Relaxed structures from a DFT study of CCCHCC adsorbed on Al/Ni-terminated NiAl(110)

They can include metastable forms and reference structures, such as a clean host or a free molecule. Learned potentials proposed many of the starting structures, and made any amorphous part.

A slab (Al32C5HNi32), relaxed in rev-vdW-DF2 with the first 32 atoms held:
70
Lattice="9.9787 0 0 -3.3262 9.408 0 0 0 22.5" pbc="T T F"
Ni 0 0 6
Al 2.495 0 6
Ni 4.989 0 6
Al 7.484 0 6
Al -0.832 2.352 6
Ni 1.663 2.352 6
Al 4.158 2.352 6
Ni 6.652 2.352 6
Ni -1.663 4.704 6
Al 0.832 4.704 6
Ni 3.326 4.704 6
Al 5.821 4.704 6
Al -2.495 7.056 6
Ni 0 7.056 6
Al 2.495 7.056 6
Ni 4.989 7.056 6
Al 0.832 1.176 8.037
Ni 3.326 1.176 8.037
Al 5.821 1.176 8.037
Ni 8.316 1.176 8.037
Ni 0 3.528 8.037
Al 2.495 3.528 8.037
Ni 4.989 3.528 8.037
Al 7.484 3.528 8.037
Al -0.832 5.88 8.037
Ni 1.663 5.88 8.037
Al 4.158 5.88 8.037
Ni 6.653 5.88 8.037
Ni -1.663 8.232 8.037
Al 0.832 8.232 8.037
Ni 3.326 8.232 8.037
Al 5.821 8.232 8.037
Al 2.495 0.019 10.038
Ni 4.974 0.001 10.021
Ni 6.602 2.335 10.027
Al 9.141 2.318 10.013
Ni 5.023 7.023 10.039
Al -2.485 7.055 10.049
Ni 0.028 7.065 10.024
Al 2.513 7.063 10.048
Al 4.153 9.38 10.019
Ni 6.654 9.384 10.008
Ni 1.641 2.395 10.106
Al 4.145 2.364 10.086
Ni -1.631 4.72 10.088
Al 0.86 4.717 10.101
Ni 3.343 4.695 10.121
Al 5.841 4.692 10.066
Ni 8.289 1.076 11.939
Ni 3.298 1.175 11.992
Ni -0.086 3.323 12.03
Al 7.509 3.361 12.015
Ni 6.689 5.956 12.043
Ni -1.623 8.261 11.957
Ni 3.355 8.262 11.981
Ni 4.959 3.55 12.129
Al 4.197 5.944 12.141
Al -0.768 5.989 12.086
Ni 1.781 6.07 12.114
Al 0.82 1.093 12.152
Al 5.796 1.143 12.154
Al 5.842 8.232 12.173
Al 0.847 8.297 12.194
Al 2.493 3.526 12.268
C 1.023 4.615 13.171
C 6.159 4.34 13.356
C -0.254 4.481 13.607
C 7.309 4.766 13.764
C -1.355 5.05 14.255
H -1.23 5.723 15.111

A slab (Al32C5HNi32), relaxed in rev-vdW-DF2 with the first 32 atoms held:
70
Lattice="9.9787 0 0 -3.3262 9.408 0 0 0 22.5" pbc="T T F"
Ni 0 0 6
Al 2.495 0 6
Ni 4.989 0 6
Al 7.484 0 6
Al -0.832 2.352 6
Ni 1.663 2.352 6
Al 4.158 2.352 6
Ni 6.652 2.352 6
Ni -1.663 4.704 6
Al 0.832 4.704 6
Ni 3.326 4.704 6
Al 5.821 4.704 6
Al -2.495 7.056 6
Ni 0 7.056 6
Al 2.495 7.056 6
Ni 4.989 7.056 6
Al 0.832 1.176 8.037
Ni 3.326 1.176 8.037
Al 5.821 1.176 8.037
Ni 8.316 1.176 8.037
Ni 0 3.528 8.037
Al 2.495 3.528 8.037
Ni 4.989 3.528 8.037
Al 7.484 3.528 8.037
Al -0.832 5.88 8.037
Ni 1.663 5.88 8.037
Al 4.158 5.88 8.037
Ni 6.653 5.88 8.037
Ni -1.663 8.232 8.037
Al 0.832 8.232 8.037
Ni 3.326 8.232 8.037
Al 5.821 8.232 8.037
Al 4.115 2.309 10.028
Al 9.127 2.36 10.034
Al 0.83 4.707 10.041
Ni 0.02 7.052 10.02
Al 2.512 7.055 10.028
Ni 0.011 0.021 10.063
Al 7.49 0.004 10.052
Ni 1.615 2.338 10.067
Ni 6.644 2.381 10.054
Ni 3.366 4.705 10.072
Al 5.835 4.723 10.062
Ni 8.291 4.723 10.053
Al -2.495 7.058 10.061
Ni 5.006 7.059 10.056
Al -0.838 9.405 10.067
Ni 1.65 9.386 10.055
Ni 4.977 3.362 11.921
Ni -0.068 3.54 11.932
Ni 3.383 1.055 12.037
Ni 8.334 1.208 11.987
Ni 1.725 5.885 11.959
Ni -1.661 8.202 11.973
Ni 3.36 8.196 11.972
Al 5.879 1.102 12.117
Al 2.427 3.549 12.081
Ni 6.724 5.972 12.135
Al 7.485 3.548 12.21
Al -0.765 5.893 12.153
Al 4.194 5.897 12.178
Al 0.866 8.173 12.166
Al 5.837 8.283 12.187
Al 0.82 1.192 12.28
C 5.858 4.713 13.259
C 2.241 1.909 13.524
C 4.905 3.996 13.835
C 3.07 2.58 14.231
C 4.054 3.403 14.758
H 4.142 3.577 15.834

A slab (Al32C5HNi32), relaxed in rev-vdW-DF2 with the first 32 atoms held:
70
Lattice="9.9787 0 0 -3.3262 9.408 0 0 0 22.5" pbc="T T F"
Ni 0 0 6
Al 2.495 0 6
Ni 4.989 0 6
Al 7.484 0 6
Al -0.832 2.352 6
Ni 1.663 2.352 6
Al 4.158 2.352 6
Ni 6.652 2.352 6
Ni -1.663 4.704 6
Al 0.832 4.704 6
Ni 3.326 4.704 6
Al 5.821 4.704 6
Al -2.495 7.056 6
Ni 0 7.056 6
Al 2.495 7.056 6
Ni 4.989 7.056 6
Al 0.832 1.176 8.037
Ni 3.326 1.176 8.037
Al 5.821 1.176 8.037
Ni 8.316 1.176 8.037
Ni 0 3.528 8.037
Al 2.495 3.528 8.037
Ni 4.989 3.528 8.037
Al 7.484 3.528 8.037
Al -0.832 5.88 8.037
Ni 1.663 5.88 8.037
Al 4.158 5.88 8.037
Ni 6.653 5.88 8.037
Ni -1.663 8.232 8.037
Al 0.832 8.232 8.037
Ni 3.326 8.232 8.037
Al 5.821 8.232 8.037
Ni 9.938 0.005 10.041
Ni 6.668 2.373 10.035
Ni -1.648 4.726 10.021
Al 0.834 4.695 10.03
Ni 3.344 4.666 10.041
Ni -0.004 7.051 10.045
Al 7.475 7.056 10.03
Ni 1.691 2.345 10.053
Al 4.159 2.345 10.058
Al -0.823 2.363 10.068
Al 5.828 4.715 10.068
Al 2.485 7.036 10.055
Ni 4.973 7.08 10.053
Al -0.847 9.392 10.055
Ni 1.654 9.395 10.12
Al 4.151 9.407 10.059
Ni 3.126 1.129 12.043
Al 5.886 1.268 11.983
Ni 0.039 3.564 11.987
Ni 1.648 5.815 11.967
Ni 6.674 5.928 11.987
Ni 3.348 8.026 12.043
Ni -1.719 8.196 11.968
Ni 8.361 1.264 12.107
Ni 5.057 3.599 12.107
Al 7.549 3.619 12.149
Al 0.785 1.177 12.156
Al 2.499 3.533 12.152
Al 4.175 5.835 12.156
Al -0.828 5.885 12.2
Al 0.778 8.156 12.248
Al 5.824 8.238 12.152
C 7.273 0.245 13.251
C 4.461 2.234 13.252
C 4.265 1.03 13.719
C 2.877 9.066 13.718
C 1.47 9.133 14.084
H 1.076 8.576 14.938

A slab (Al32C5HNi32), relaxed in rev-vdW-DF2 with the first 32 atoms held:
70
Lattice="9.9787 0 0 -3.3262 9.408 0 0 0 22.5" pbc="T T F"
Ni 0 0 6
Al 2.495 0 6
Ni 4.989 0 6
Al 7.484 0 6
Al -0.832 2.352 6
Ni 1.663 2.352 6
Al 4.158 2.352 6
Ni 6.652 2.352 6
Ni -1.663 4.704 6
Al 0.832 4.704 6
Ni 3.326 4.704 6
Al 5.821 4.704 6
Al -2.495 7.056 6
Ni 0 7.056 6
Al 2.495 7.056 6
Ni 4.989 7.056 6
Al 0.832 1.176 8.037
Ni 3.326 1.176 8.037
Al 5.821 1.176 8.037
Ni 8.316 1.176 8.037
Ni 0 3.528 8.037
Al 2.495 3.528 8.037
Ni 4.989 3.528 8.037
Al 7.484 3.528 8.037
Al -0.832 5.88 8.037
Ni 1.663 5.88 8.037
Al 4.158 5.88 8.037
Ni 6.653 5.88 8.037
Ni -1.663 8.232 8.037
Al 0.832 8.232 8.037
Ni 3.326 8.232 8.037
Al 5.821 8.232 8.037
Ni 1.663 2.352 10.037
Ni 3.347 4.733 10.029
Al 5.849 4.706 10.039
Al 7.48 7.041 10.038
Al 2.487 7.083 10.039
Ni 4.992 7.059 10.03
Al 4.145 9.399 10.038
Ni 6.626 9.371 10.018
Ni 4.972 0.054 10.105
Ni 6.631 2.326 10.067
Al 9.144 2.34 10.052
Al 4.173 2.355 10.06
Ni -1.606 4.706 10.105
Al 0.83 4.72 10.06
Ni -0.017 7.027 10.068
Al -0.842 9.401 10.052
Al 2.543 3.596 11.928
Ni 8.289 1.131 11.963
Ni 5.076 3.617 12.039
Ni 6.67 5.889 11.977
Ni 1.718 5.991 12.039
Ni -1.697 8.192 11.963
Ni 3.329 8.252 11.976
Al 0.771 1.092 12.114
Ni 3.199 1.146 12.059
Ni 0.014 3.399 12.059
Al 7.509 3.512 12.123
Al 0.808 8.25 12.123
Al 4.191 5.928 12.152
Al 5.809 8.216 12.193
Al 5.884 1.138 12.315
Al -0.889 5.927 12.316
C 4.498 2.119 13.318
C 0.497 4.947 13.319
C 3.228 2.415 13.632
C 1.203 3.85 13.63
C 2.367 3.346 14.264
H 2.799 3.957 15.067
